Relaxed structures from a DFT study of N on O's site in amorphous InGaZnO4

They can include metastable forms and reference structures, such as a clean host or a free molecule. Learned potentials proposed many of the starting structures, and made any amorphous part.

A periodic cell (Ga24In24NO95Zn24, charge +1), relaxed in r2SCAN:
168
Lattice="12.8387 0 0 0 12.8387 0 0 0 12.8387" pbc="T T T"
In 12.34 12.728 0.001
N 1.628 0.257 0.062
O 2.447 6.054 0.178
O 12.759 9.442 0.196
Zn 3.524 10.43 0.263
O 6.677 3.775 0.438
O 9.806 6.535 0.444
In 6.604 12.294 0.353
O 9.979 9.667 0.483
O 7.195 10.021 0.509
Zn 11.308 2.886 0.592
In 0.881 7.688 0.675
In 8.494 8.199 0.656
In 1.598 2.317 0.904
Ga 5.194 2.79 0.855
Zn 9.315 11.474 0.862
O 2.845 8.557 0.968
O 5.42 1.02 1.108
O 4.975 6.222 1.073
O 2.078 12.072 1.099
O 12.444 1.597 1.535
Zn 8.39 3.606 1.481
O 4.886 11.165 1.497
O 11.175 11.92 1.522
Ga 3.424 5.241 1.625
Zn 11.606 9.972 1.675
Zn 10.891 6.024 1.98
O 1.893 4.042 2.124
O 10.455 4.049 2.079
O 7.926 12.213 2.056
Zn 4.181 12.806 2.155
O 12.757 6.705 2.292
O 4.577 3.712 2.439
O 2.667 1.311 2.532
In 6.354 9.985 2.508
O 7.692 8.245 2.6
Zn 6.083 6.778 2.692
O 7.575 5.269 2.81
Ga 3.164 8.191 2.805
Zn 11.636 0.411 2.933
O 7.536 2.368 2.864
Ga 1.757 12.58 2.997
O 2.856 6.353 3.067
Ga 8.266 0.736 3.248
O 4.943 8.471 3.159
O 1.728 9.122 3.45
O 11.342 9.366 3.491
O 10.099 1.389 3.614
In 0.743 5.238 3.607
O 10.11 6.702 3.606
In 3.014 2.935 3.712
Ga 10.613 3.2 3.711
In 6.292 3.841 3.703
Zn 9.383 8.472 3.681
Zn 0.022 8.176 3.77
O 3.176 11.927 3.999
O 0.3 12.707 4.014
Ga 8.748 5.692 4.184
O 12.315 3.616 4.312
O 5.359 5.745 4.357
O 6.191 10.538 4.489
O 9.3 3.99 4.786
O 2.282 4.445 4.885
Ga 3.552 5.834 4.937
Zn 2.27 10.265 4.887
O 8.22 12.701 4.857
O 4.341 1.993 4.981
O 0.101 6.717 5.013
Zn 5.094 9.002 5.143
O 9.086 9.491 5.244
Zn 4.142 0.071 5.424
O 3.466 7.569 5.461
In 11.059 10.063 5.522
Zn 9.798 0.667 5.708
Ga 7.116 11.504 5.706
O 6.634 3.788 5.782
O 8.153 6.386 5.795
O 11.012 12.079 5.842
O 0.633 10.373 5.983
O 3.722 10.066 6.216
In 0.166 12.412 6.217
Ga 8.374 3.319 6.251
In 12.517 3.191 6.361
In 6.126 6.107 6.409
O 5.822 12.728 6.437
O 10.663 2.327 6.476
O 6.163 8.231 6.596
Zn 8.095 8.641 6.611
In 4.724 3.095 6.685
O 4.147 5.105 6.719
Ga 12.675 6.628 6.778
O 0.62 1.458 6.933
O 8.343 1.575 6.992
O 2.77 12.711 7.04
O 0.569 4.847 7.173
O 11.561 8.875 7.165
In 3.091 8.182 7.349
O 7.54 10.634 7.348
Zn 9.265 6.035 7.389
Ga 6.752 0.894 7.68
O 1.023 7.725 7.69
Ga 3.364 11.123 7.685
O 8.702 4.211 7.849
O 11.175 6.099 7.776
O 3.016 2.723 7.884
Ga 0.322 9.722 7.883
Ga 2.039 1.207 8.092
O 5.929 2.443 8.213
Zn 6.003 9.615 8.236
O 12.647 11.543 8.245
In 2.307 4.626 8.284
O 8.838 7.738 8.266
In 9.929 2.228 8.438
O 2.196 9.893 8.473
O 6.192 5.876 8.566
Zn 10.619 8.576 8.841
O 2.951 6.47 8.853
O 4.588 8.429 8.902
O 4.673 11.097 8.939
O 11.857 3.19 8.964
Ga 11.748 5.044 9.166
O 7.091 0.083 9.289
In 6.962 3.941 9.323
In 8.27 11.251 9.317
O 10.092 0.296 9.365
Ga 4.726 6.639 9.387
Ga 11.39 11.807 9.514
Ga 1.144 7.508 9.63
O 10.115 10.408 9.603
O 12.718 8.934 9.725
O 1.365 0.781 9.812
O 0.538 5.733 9.755
O 7.185 9.503 10.026
O 8.658 2.682 10.064
Zn 5.339 12.57 10.072
In 8.062 7.443 10.17
Zn 3.611 9.728 10.161
O 2.187 3.632 10.325
In 0.132 2.332 10.509
O 3.939 0.983 10.666
O 5.359 3.814 10.698
O 10.691 5.131 10.669
O 7.775 5.368 10.784
O 10.121 7.976 10.803
Ga 3.842 2.857 10.923
O 2.077 8.088 11.137
O 4.583 6.411 11.171
O 12.04 11.349 11.228
Ga 2.466 12.803 11.18
In 9.371 1.182 11.336
Zn 0.782 9.944 11.271
O 2.522 10.966 11.314
Zn 9.174 4.153 11.364
Zn 10.83 9.731 11.547
O 11.48 1.334 11.588
O 5.735 11.453 11.557
In 1.24 5.077 11.664
Ga 6.305 9.614 11.725
Ga 10.872 6.597 11.78
O 4.53 9.114 11.876
O 7.08 7.662 12.033
O 8.526 12.37 12.115
In 6.125 5.473 12.194
O 12.599 6.46 12.285
Ga 3.597 7.516 12.293
O 0.27 3.367 12.36
O 9.45 2.85 12.765
O 3.551 3.055 12.791

A periodic cell (Ga24In24NO95Zn24, charge +1), relaxed in HSE06:
168
Lattice="12.8387 0 0 0 12.8387 0 0 0 12.8387" pbc="T T T"
In 12.347 12.738 0.013
N 1.624 0.257 0.083
O 2.454 6.051 0.149
O 12.782 9.43 0.227
Zn 3.519 10.41 0.257
O 6.672 3.769 0.429
In 6.623 12.287 0.361
O 9.836 6.598 0.454
O 9.97 9.706 0.506
O 7.181 10.024 0.518
Zn 11.312 2.891 0.595
In 0.881 7.673 0.693
In 8.498 8.231 0.658
In 1.6 2.319 0.9
Ga 5.203 2.773 0.859
Zn 9.336 11.523 0.905
O 2.841 8.534 0.955
O 5.432 1.005 1.1
O 4.989 6.187 1.063
O 2.071 12.11 1.109
O 12.457 1.613 1.54
Zn 8.388 3.587 1.467
O 4.878 11.152 1.486
O 11.208 11.93 1.537
Ga 3.429 5.241 1.606
Zn 11.612 9.978 1.688
Zn 10.877 6.022 1.996
O 1.915 4.042 2.105
O 10.457 4.046 2.089
O 7.916 12.212 2.084
Zn 4.172 12.797 2.127
O 12.766 6.682 2.292
O 4.598 3.697 2.44
O 2.671 1.327 2.528
In 6.338 9.976 2.502
O 7.692 8.25 2.587
Zn 6.087 6.772 2.682
O 7.588 5.267 2.822
Ga 3.167 8.179 2.794
Zn 11.649 0.434 2.942
O 7.538 2.366 2.865
O 2.869 6.346 3.048
Ga 1.759 12.615 3.012
O 4.94 8.465 3.149
Ga 8.26 0.737 3.263
O 1.738 9.097 3.458
O 11.357 9.354 3.511
O 10.097 1.394 3.622
In 0.757 5.216 3.587
O 10.104 6.692 3.624
In 3.044 2.938 3.697
Ga 10.609 3.202 3.717
In 6.306 3.851 3.689
Zn 9.377 8.461 3.684
Zn 0.03 8.151 3.787
O 3.167 11.938 3.997
O 0.31 12.745 4.032
Ga 8.752 5.678 4.2
O 12.317 3.612 4.307
O 5.367 5.742 4.349
O 6.194 10.52 4.479
O 9.306 3.981 4.804
O 2.295 4.439 4.847
Ga 3.562 5.824 4.925
Zn 2.261 10.275 4.88
O 8.215 12.703 4.868
O 4.308 1.99 5.003
O 0.12 6.67 5.008
Zn 5.087 8.989 5.143
O 9.086 9.47 5.249
Zn 4.124 0.076 5.446
O 3.465 7.548 5.468
In 11.035 10.072 5.518
Zn 9.8 0.674 5.712
Ga 7.101 11.5 5.692
O 6.625 3.77 5.756
O 8.146 6.359 5.808
O 11.01 12.079 5.825
O 0.641 10.404 5.995
O 3.711 10.046 6.219
In 0.143 12.417 6.227
In 12.542 3.155 6.331
Ga 8.35 3.329 6.256
In 6.117 6.094 6.4
O 5.834 12.733 6.428
O 10.701 2.313 6.5
O 6.164 8.205 6.588
Zn 8.091 8.62 6.614
In 4.723 3.09 6.684
O 4.155 5.084 6.689
Ga 12.741 6.519 6.769
O 0.65 1.444 6.928
O 8.359 1.589 6.987
O 2.8 12.704 7.077
O 0.614 4.775 7.168
O 11.527 8.98 7.199
In 3.055 8.162 7.337
O 7.512 10.609 7.327
Zn 9.287 6.034 7.39
Ga 6.767 0.899 7.663
O 11.209 6.054 7.736
O 0.994 7.703 7.679
Ga 3.35 11.095 7.688
O 8.699 4.21 7.848
O 3.039 2.706 7.91
Ga 0.299 9.754 7.885
Ga 2.051 1.197 8.105
O 5.953 2.452 8.187
Zn 5.966 9.579 8.217
In 2.321 4.589 8.312
O 8.851 7.725 8.288
O 12.637 11.574 8.264
In 9.932 2.259 8.436
O 6.162 5.84 8.541
O 2.171 9.872 8.457
O 2.946 6.436 8.826
O 4.55 8.402 8.871
Zn 10.605 8.629 8.857
O 4.652 11.067 8.945
O 11.839 3.208 9.023
Ga 11.736 5.056 9.182
O 7.088 0.06 9.258
In 6.952 3.943 9.32
In 8.207 11.204 9.275
O 10.14 0.372 9.39
Ga 4.713 6.622 9.363
Ga 11.374 11.84 9.524
Ga 1.116 7.517 9.613
O 10.07 10.468 9.618
O 12.71 8.944 9.723
O 1.367 0.803 9.83
O 0.53 5.738 9.752
O 7.163 9.476 10.008
O 8.652 2.698 10.058
Zn 5.331 12.544 10.067
In 8.079 7.449 10.189
Zn 3.575 9.7 10.157
O 2.198 3.638 10.336
In 0.117 2.324 10.524
O 3.934 0.969 10.676
O 5.353 3.805 10.691
O 10.657 5.213 10.653
O 7.745 5.385 10.777
O 10.115 8.025 10.822
Ga 3.843 2.844 10.931
O 2.098 8.099 11.083
O 4.604 6.43 11.153
O 12.02 11.363 11.241
Ga 2.455 12.805 11.195
In 9.384 1.213 11.331
Zn 9.172 4.182 11.336
Zn 0.756 9.94 11.286
O 2.506 10.971 11.323
O 5.804 11.452 11.545
O 11.487 1.345 11.63
Zn 10.769 9.794 11.557
In 1.238 5.081 11.651
Ga 6.306 9.605 11.728
Ga 10.887 6.65 11.788
O 4.528 9.115 11.866
O 7.105 7.686 12.036
In 6.104 5.449 12.178
O 8.547 12.455 12.192
O 12.618 6.482 12.263
Ga 3.581 7.519 12.254
O 0.288 3.374 12.35
O 9.464 2.89 12.743
O 3.564 3.035 12.795

A periodic cell (Ga24In24NO95Zn24, net moment 1 μB), relaxed in r2SCAN:
168
Lattice="12.8387 0 0 0 12.8387 0 0 0 12.8387" pbc="T T T"
O 2.443 6.076 0.146
O 12.647 9.379 0.156
In 12.617 12.604 0.159
In 6.584 12.224 0.339
O 6.705 3.77 0.425
O 9.818 6.541 0.453
O 7.118 10.003 0.539
Zn 3.129 10.537 0.454
Zn 11.349 2.785 0.601
O 9.937 9.692 0.557
In 0.824 7.666 0.692
In 8.496 8.192 0.692
In 1.61 2.372 0.87
Ga 5.247 2.772 0.874
Zn 9.4 11.544 0.87
O 2.761 8.554 0.992
O 5.444 0.987 1.083
O 4.986 6.179 1.096
O 1.587 11.67 1.292
O 4.802 11.187 1.409
Zn 8.406 3.619 1.492
O 12.553 1.583 1.621
Ga 3.434 5.211 1.586
O 11.216 11.92 1.569
Zn 11.61 9.975 1.729
Zn 10.887 5.985 1.983
O 7.979 12.303 1.954
O 1.929 4.028 2.105
O 10.477 4.024 2.068
Zn 4.23 12.811 2.229
O 12.743 6.673 2.302
O 2.659 1.205 2.429
O 4.598 3.656 2.454
In 6.226 9.933 2.48
O 7.625 8.216 2.609
Zn 6.081 6.746 2.698
O 7.597 5.239 2.807
Ga 3.098 8.145 2.835
O 7.545 2.362 2.858
Zn 11.692 0.409 2.99
Ga 1.73 12.437 2.958
O 2.844 6.307 3.051
Ga 8.288 0.739 3.241
O 4.875 8.442 3.169
O 1.68 9.072 3.501
O 11.314 9.347 3.533
O 10.118 1.381 3.627
In 0.796 5.219 3.593
O 10.089 6.712 3.582
In 3.014 2.827 3.666
Ga 10.642 3.186 3.696
In 6.302 3.821 3.706
Zn 9.314 8.453 3.712
Zn 12.804 8.139 3.819
O 3.21 11.891 3.984
O 0.352 12.724 4.073
Ga 8.762 5.669 4.185
O 12.34 3.626 4.284
O 5.377 5.725 4.35
O 6.111 10.568 4.435
O 9.338 3.978 4.775
O 2.335 4.369 4.844
O 8.211 12.663 4.824
O 4.378 1.947 4.936
Ga 3.579 5.777 4.949
Zn 2.251 10.256 4.899
O 0.107 6.654 5.018
Zn 5.084 8.983 5.149
O 9.008 9.499 5.243
Zn 4.175 0.022 5.403
O 3.41 7.511 5.465
In 10.976 10.076 5.543
Zn 9.776 0.67 5.722
Ga 7.101 11.455 5.687
O 6.685 3.767 5.772
O 8.186 6.345 5.801
O 10.996 12.096 5.791
O 0.617 10.355 6
O 3.703 10.031 6.233
In 0.145 12.399 6.207
In 12.539 3.215 6.324
Ga 8.433 3.323 6.258
In 6.163 6.083 6.415
O 5.849 12.742 6.423
O 10.689 2.37 6.495
In 4.796 3.041 6.648
O 6.137 8.173 6.555
O 4.21 5.057 6.713
Zn 8.047 8.71 6.7
O 0.672 1.48 6.757
Ga 12.769 6.497 6.787
O 8.405 1.569 6.98
O 2.773 12.683 6.954
O 0.709 4.787 7.152
O 11.454 8.971 7.232
In 3.076 8.178 7.35
O 7.434 10.589 7.313
Zn 9.329 6.058 7.376
Ga 6.831 0.856 7.664
O 11.238 5.936 7.702
O 0.982 7.729 7.685
Ga 3.316 11.115 7.683
O 3.1 2.711 7.846
Ga 2.059 1.246 7.925
O 8.724 4.222 7.858
Ga 0.264 9.734 7.875
O 6.007 2.426 8.191
O 12.573 11.542 8.244
In 2.412 4.601 8.313
O 8.864 7.728 8.28
Zn 5.999 9.708 8.28
In 9.983 2.277 8.466
O 2.148 9.897 8.481
O 6.234 5.923 8.596
O 2.994 6.484 8.823
O 4.584 8.5 8.897
Zn 10.514 8.739 8.909
O 4.582 11.167 8.985
O 11.919 3.155 9.084
Ga 11.767 5.001 9.205
O 7.142 0.093 9.283
In 6.995 3.942 9.318
Ga 4.757 6.707 9.382
O 10.289 0.46 9.473
O 1.371 0.785 9.573
Ga 1.078 7.541 9.621
Ga 11.38 11.824 9.578
O 0.554 5.749 9.723
O 12.661 8.951 9.728
O 10.023 10.513 9.783
Zn 5.362 12.641 10.014
O 8.68 2.696 10.088
O 7.139 9.365 10.068
In 8.106 11.294 10.055
In 8.056 7.387 10.176
Zn 3.564 9.773 10.193
O 2.251 3.654 10.328
O 4.014 1.033 10.608
In 0.144 2.162 10.634
O 10.628 5.206 10.624
O 5.369 3.881 10.662
O 7.77 5.361 10.816
Ga 2.481 0.032 10.934
Ga 3.879 2.893 10.943
O 10.069 8.029 10.859
O 2.065 8.162 11.081
O 4.601 6.517 11.177
Zn 0.765 9.966 11.243
O 2.475 11.069 11.33
O 6.117 11.419 11.346
O 12.108 11.371 11.273
In 9.477 1.22 11.377
Zn 9.183 4.163 11.392
In 1.243 5.08 11.623
Zn 10.888 9.738 11.653
O 11.511 1.284 11.847
Ga 10.861 6.632 11.772
Ga 6.241 9.468 11.778
O 4.441 9.217 11.931
O 8.607 12.312 12.01
O 7.064 7.628 12.098
In 6.091 5.462 12.192
O 12.604 6.492 12.216
N 1.501 0.826 12.29
O 0.215 3.451 12.349
Ga 3.534 7.586 12.267
O 9.454 2.86 12.787
O 3.638 3.148 12.806

A periodic cell (Ga24In24NO95Zn24, net moment 1 μB), relaxed in HSE06:
168
Lattice="12.8387 0 0 0 12.8387 0 0 0 12.8387" pbc="T T T"
O 2.453 6.072 0.118
O 12.645 9.351 0.16
In 12.629 12.604 0.171
O 6.7 3.769 0.426
In 6.574 12.224 0.369
O 9.842 6.584 0.457
Zn 3.1 10.543 0.473
Zn 11.356 2.792 0.603
O 9.926 9.714 0.562
O 7.104 10.016 0.556
In 0.824 7.645 0.69
In 8.502 8.211 0.697
In 1.612 2.375 0.868
Ga 5.248 2.765 0.872
Zn 9.408 11.571 0.869
O 2.749 8.539 0.979
O 5.442 0.983 1.097
O 4.996 6.149 1.082
O 1.571 11.673 1.32
O 4.79 11.184 1.417
Zn 8.405 3.604 1.483
O 12.562 1.593 1.617
Ga 3.433 5.213 1.57
O 11.23 11.923 1.567
Zn 11.608 9.978 1.734
O 7.991 12.336 1.942
Zn 10.879 5.983 1.992
O 1.937 4.03 2.088
O 10.48 4.016 2.078
Zn 4.22 12.809 2.243
O 12.753 6.66 2.301
O 2.649 1.217 2.433
O 4.606 3.644 2.454
In 6.202 9.91 2.474
O 7.624 8.214 2.593
Zn 6.082 6.729 2.688
O 7.602 5.231 2.823
Ga 3.096 8.135 2.823
O 7.549 2.364 2.862
Zn 11.697 0.417 2.983
O 2.848 6.301 3.034
Ga 1.718 12.456 2.97
Ga 8.29 0.746 3.245
O 4.869 8.428 3.157
O 1.696 9.059 3.513
O 11.33 9.336 3.545
O 10.121 1.381 3.631
In 0.797 5.208 3.584
O 10.081 6.691 3.594
In 3.026 2.836 3.651
Ga 10.641 3.183 3.705
In 6.304 3.821 3.693
Zn 9.306 8.43 3.713
Zn 12.821 8.125 3.828
O 3.199 11.912 3.99
O 0.346 12.744 4.087
Ga 8.765 5.644 4.201
O 12.338 3.626 4.287
O 5.371 5.711 4.341
O 6.111 10.554 4.413
O 9.341 3.957 4.792
O 2.331 4.369 4.813
O 8.202 12.661 4.818
O 4.347 1.954 4.947
Ga 3.577 5.772 4.937
Zn 2.252 10.263 4.901
O 0.114 6.627 5.018
Zn 5.083 8.972 5.149
O 9.021 9.456 5.251
Zn 4.146 0.042 5.43
O 3.407 7.496 5.471
In 10.958 10.07 5.537
Zn 9.775 0.664 5.718
O 6.669 3.745 5.749
Ga 7.071 11.462 5.668
O 8.177 6.298 5.814
O 10.985 12.076 5.796
O 0.635 10.386 6.018
O 3.703 10.022 6.24
In 0.117 12.402 6.213
In 12.557 3.189 6.307
Ga 8.403 3.327 6.262
In 6.149 6.062 6.398
O 5.854 12.759 6.411
O 10.724 2.342 6.513
O 6.133 8.131 6.529
In 4.793 3.032 6.646
O 4.198 5.032 6.684
Zn 8.02 8.705 6.7
O 0.684 1.462 6.762
Ga 12.79 6.462 6.785
O 8.413 1.574 6.975
O 2.802 12.684 7.002
O 0.709 4.752 7.164
O 11.453 9.021 7.239
In 3.073 8.169 7.344
O 7.395 10.571 7.27
Zn 9.327 6.059 7.391
Ga 6.841 0.855 7.658
O 11.247 5.937 7.695
O 0.978 7.719 7.672
Ga 3.314 11.096 7.69
O 3.102 2.706 7.843
Ga 2.061 1.245 7.941
O 8.721 4.212 7.856
Ga 0.262 9.757 7.876
O 6.022 2.43 8.171
In 2.432 4.596 8.293
O 8.855 7.727 8.304
Zn 5.994 9.733 8.306
O 12.575 11.562 8.261
In 9.98 2.288 8.456
O 2.146 9.879 8.476
O 6.19 5.865 8.557
O 3.002 6.476 8.796
O 4.588 8.489 8.877
Zn 10.499 8.775 8.902
O 4.568 11.154 9.001
O 11.89 3.174 9.113
Ga 11.766 5.019 9.206
O 7.134 0.062 9.262
In 6.988 3.945 9.309
Ga 4.759 6.701 9.362
O 10.331 0.504 9.495
O 1.365 0.828 9.6
Ga 1.072 7.552 9.6
Ga 11.377 11.836 9.591
O 0.545 5.769 9.726
O 12.668 8.963 9.72
O 10.006 10.547 9.794
Zn 5.358 12.631 10.022
O 8.679 2.701 10.077
O 7.148 9.391 10.088
In 8.101 11.317 10.12
In 8.087 7.422 10.213
Zn 3.55 9.756 10.195
O 2.303 3.706 10.31
O 4.006 1.033 10.604
In 0.088 2.154 10.626
O 10.621 5.246 10.616
O 5.397 3.855 10.68
O 7.754 5.391 10.798
Ga 2.476 0.039 10.937
Ga 3.887 2.896 10.941
O 10.09 8.049 10.868
O 2.079 8.163 11.048
O 4.626 6.527 11.16
Zn 0.761 9.966 11.243
O 2.466 11.079 11.333
O 12.107 11.377 11.286
In 9.487 1.249 11.378
Zn 9.179 4.186 11.356
O 6.133 11.438 11.373
In 1.257 5.075 11.599
Zn 10.892 9.751 11.667
Ga 10.88 6.651 11.778
Ga 6.24 9.476 11.792
O 11.512 1.278 11.872
O 4.445 9.211 11.926
O 8.614 12.354 12.013
O 7.088 7.654 12.106
In 6.083 5.442 12.174
O 12.617 6.468 12.224
Ga 3.53 7.584 12.24
N 1.512 0.814 12.315
O 0.247 3.436 12.313
O 9.469 2.893 12.763
O 3.644 3.131 12.802

A periodic cell (Ga24In24NO95Zn24, charge -1), relaxed in r2SCAN:
168
Lattice="12.8387 0 0 0 12.8387 0 0 0 12.8387" pbc="T T T"
O 2.434 6.086 0.138
O 12.643 9.384 0.146
In 12.695 12.638 0.162
In 6.588 12.216 0.339
O 6.708 3.785 0.442
O 9.834 6.557 0.454
O 7.107 10.002 0.54
Zn 3.075 10.559 0.478
Zn 11.335 2.796 0.591
O 9.94 9.713 0.571
In 0.82 7.675 0.692
In 8.503 8.21 0.683
In 1.581 2.369 0.83
Ga 5.26 2.776 0.883
Zn 9.435 11.58 0.865
O 2.758 8.552 0.99
O 5.451 0.988 1.069
O 4.988 6.167 1.097
O 4.796 11.187 1.405
O 1.54 11.578 1.357
Zn 8.405 3.637 1.507
Ga 3.433 5.184 1.556
O 11.247 11.938 1.551
O 12.544 1.623 1.659
Zn 11.645 10.009 1.73
Zn 10.882 5.981 1.988
O 7.995 12.31 1.951
O 1.936 4.008 2.095
O 10.457 4.034 2.085
Zn 4.208 12.817 2.189
O 12.744 6.659 2.29
O 2.646 1.179 2.413
O 4.607 3.642 2.469
In 6.212 9.926 2.477
O 7.624 8.213 2.6
Zn 6.085 6.735 2.693
O 7.607 5.234 2.824
Ga 3.097 8.123 2.828
O 7.548 2.36 2.868
Zn 11.704 0.418 2.982
O 2.851 6.285 3.039
Ga 1.724 12.402 2.969
Ga 8.295 0.739 3.245
O 4.871 8.432 3.169
O 1.682 9.034 3.52
O 11.322 9.342 3.524
O 10.122 1.379 3.644
In 3.009 2.801 3.647
In 0.813 5.206 3.579
O 10.094 6.714 3.592
Ga 10.651 3.18 3.695
In 6.303 3.815 3.715
Zn 9.313 8.454 3.7
Zn 12.797 8.119 3.82
O 3.211 11.864 3.988
O 0.348 12.716 4.08
Ga 8.776 5.66 4.2
O 12.343 3.631 4.284
O 5.388 5.724 4.347
O 6.112 10.556 4.435
O 9.359 3.972 4.796
O 2.348 4.349 4.833
O 8.215 12.657 4.825
O 4.392 1.941 4.92
Ga 3.588 5.76 4.946
Zn 2.249 10.244 4.899
O 0.112 6.632 5.018
Zn 5.077 8.969 5.151
O 9.013 9.491 5.239
Zn 4.187 0.012 5.382
O 3.412 7.491 5.471
In 10.984 10.065 5.539
Zn 9.78 0.668 5.729
Ga 7.103 11.45 5.684
O 6.699 3.763 5.776
O 8.198 6.338 5.813
O 10.989 12.085 5.779
O 0.607 10.346 5.995
O 3.699 10.008 6.24
In 0.136 12.396 6.203
In 12.561 3.207 6.315
Ga 8.442 3.319 6.273
In 6.17 6.077 6.417
O 5.862 12.746 6.415
O 10.717 2.354 6.522
O 6.144 8.165 6.55
In 4.8 3.031 6.638
O 0.72 1.477 6.681
O 4.232 5.048 6.702
Zn 8.05 8.704 6.698
Ga 12.784 6.47 6.792
O 2.801 12.668 6.901
O 8.42 1.565 6.988
O 0.737 4.77 7.149
O 11.445 8.956 7.23
O 7.433 10.581 7.307
Zn 9.348 6.053 7.388
In 3.067 8.169 7.356
Ga 6.838 0.855 7.665
O 11.256 5.886 7.698
O 0.973 7.722 7.694
Ga 3.308 11.114 7.678
O 3.112 2.706 7.833
Ga 2.083 1.227 7.885
O 8.733 4.222 7.867
Ga 0.252 9.731 7.872
O 6.019 2.43 8.183
O 12.527 11.528 8.221
In 2.421 4.585 8.34
O 8.873 7.726 8.281
Zn 5.993 9.718 8.284
In 10.014 2.272 8.491
O 2.132 9.905 8.475
O 6.245 5.932 8.601
O 3.014 6.477 8.8
O 4.581 8.509 8.898
Zn 10.509 8.757 8.919
O 4.576 11.171 8.978
O 11.946 3.12 9.148
Ga 11.782 4.964 9.219
O 7.121 0.088 9.285
In 7.003 3.943 9.32
Ga 4.762 6.717 9.379
O 10.255 0.445 9.484
O 1.405 0.708 9.476
Ga 1.045 7.545 9.636
Ga 11.374 11.832 9.587
O 0.565 5.742 9.707
O 12.643 8.96 9.728
O 10.014 10.518 9.791
Zn 5.337 12.645 10.027
O 8.683 2.704 10.089
O 7.137 9.366 10.064
In 8.101 11.303 10.064
In 8.053 7.389 10.174
Zn 3.549 9.797 10.202
O 2.29 3.695 10.343
O 10.613 5.239 10.603
O 4.026 1.047 10.658
In 0.185 2.094 10.725
O 5.388 3.877 10.67
O 7.772 5.369 10.818
O 10.05 8.052 10.873
Ga 2.44 0.083 10.956
Ga 3.886 2.902 10.969
O 2.075 8.184 11.053
O 4.601 6.519 11.173
Zn 0.77 9.995 11.239
O 6.113 11.413 11.343
O 12.111 11.382 11.272
In 9.449 1.233 11.4
Zn 9.194 4.178 11.393
O 2.473 11.097 11.351
In 1.221 5.08 11.627
Zn 10.898 9.754 11.669
Ga 10.862 6.653 11.763
Ga 6.233 9.467 11.774
O 11.436 1.282 11.906
O 4.438 9.215 11.925
O 8.585 12.314 12.018
O 12.621 6.574 12.142
O 7.065 7.633 12.1
N 1.394 0.985 12.15
In 6.087 5.458 12.188
Ga 3.524 7.592 12.253
O 0.124 3.549 12.395
O 9.419 2.894 12.798
O 3.664 3.21 12.829
